Relaxed surfaces of GeFe4Si (P4/nmm)

Miller indices refer to the conventional cell with roughly a = 4.0 Å, c = 8.6 Å. A slab's termination, or an adsorbate's site, needn't be the most stable one. Unless it was free, the lattice is the bulk crystal's, which may come from another functional.

A (001) slab (8 Fe, 2 Ge and 2 Si atoms, net moment 13.3 μB), relaxed in RPBE:
12
Lattice="4.0394 0 0 0 4.0394 0 0 0 22.5086" pbc="T T F"
Ge 2.02 0 7.208
Fe 0 0 8.498
Fe 2.02 2.02 8.498
Si 0 2.02 9.842
Fe 2.02 0 9.897
Fe 0 0 11.254
Fe 2.02 2.02 11.254
Fe 0 2.02 12.612
Si 2.02 0 12.667
Fe 0 0 14.011
Fe 2.02 2.02 14.011
Ge 0 2.02 15.301

A (001) slab with H added as an adsorbate (16 Fe, 4 Ge, 1 H and 4 Si atoms, net moment 27.1 μB), relaxed in RPBE with the first 14 atoms held:
25
Lattice="4.0394 4.0394 0 -4.0394 4.0394 0 0 0 22.5086" pbc="T T F"
Ge -2.02 4.039 5.958
Ge 2.02 4.039 5.958
Fe 0 0 7.248
Fe -2.02 2.02 7.248
Fe 2.02 2.02 7.248
Fe 0 4.039 7.248
Si 0 2.02 8.592
Fe -2.02 4.039 8.647
Fe 2.02 4.039 8.647
Si 0 6.059 8.592
Fe 0 0 10.004
Fe -2.02 2.02 10.004
Fe 2.02 2.02 10.004
Fe 0 4.039 10.004
Fe -0.006 2.026 11.369
Si -2.015 4.035 11.392
Si 2.055 4.004 11.434
Fe -0.013 6.073 11.375
Fe 0.035 4.047 12.758
Fe -3.984 4.062 12.807
Fe -2.043 6.004 12.807
Fe 2.012 6.025 12.758
H -2.737 4.757 13.734
Ge -0.01 6.069 14.053
Ge -0.101 2.121 14.17

A (001) slab with H added as an adsorbate (16 Fe, 4 Ge, 1 H and 4 Si atoms, net moment 28.6 μB), relaxed in RPBE with the first 14 atoms held:
25
Lattice="4.0394 4.0394 0 -4.0394 4.0394 0 0 0 22.5086" pbc="T T F"
Ge -2.02 4.039 5.958
Ge 2.02 4.039 5.958
Fe 0 0 7.248
Fe -2.02 2.02 7.248
Fe 2.02 2.02 7.248
Fe 0 4.039 7.248
Si 0 2.02 8.592
Fe -2.02 4.039 8.647
Fe 2.02 4.039 8.647
Si 0 6.059 8.592
Fe 0 0 10.004
Fe -2.02 2.02 10.004
Fe 2.02 2.02 10.004
Fe 0 4.039 10.004
Fe 0 2.02 11.356
Si -2.02 4.039 11.405
Si 2.02 4.039 11.405
Fe 0 6.059 11.366
Fe 0 0.035 12.802
Fe -1.985 2.02 12.802
Fe 1.985 2.02 12.802
Fe 0 4.005 12.802
Ge 0 6.059 14.071
Ge 0 2.02 14.23
H 0 2.02 15.792

A (001) slab with CH3 added as an adsorbate (1 C, 16 Fe, 4 Ge, 3 H and 4 Si atoms, net moment 28.8 μB), relaxed in RPBE with the first 14 atoms held:
28
Lattice="4.0394 4.0394 0 -4.0394 4.0394 0 0 0 22.5086" pbc="T T F"
Ge -2.02 4.039 5.958
Ge 2.02 4.039 5.958
Fe 0 0 7.248
Fe -2.02 2.02 7.248
Fe 2.02 2.02 7.248
Fe 0 4.039 7.248
Si 0 2.02 8.592
Fe -2.02 4.039 8.647
Fe 2.02 4.039 8.647
Si 0 6.059 8.592
Fe 0 0 10.004
Fe -2.02 2.02 10.004
Fe 2.02 2.02 10.004
Fe 0 4.039 10.004
Fe 0 2.02 11.357
Si -2.02 4.038 11.41
Si 2.02 4.038 11.41
Fe 0 6.06 11.371
Fe 0 0.043 12.81
Fe -1.978 2.018 12.807
Fe 1.978 2.018 12.807
Fe 0 3.999 12.805
Ge 0 6.057 14.07
Ge 0 2.025 14.254
C 0 2.048 16.26
H 0 1.016 16.632
H -0.898 2.572 16.61
H 0.898 2.572 16.61
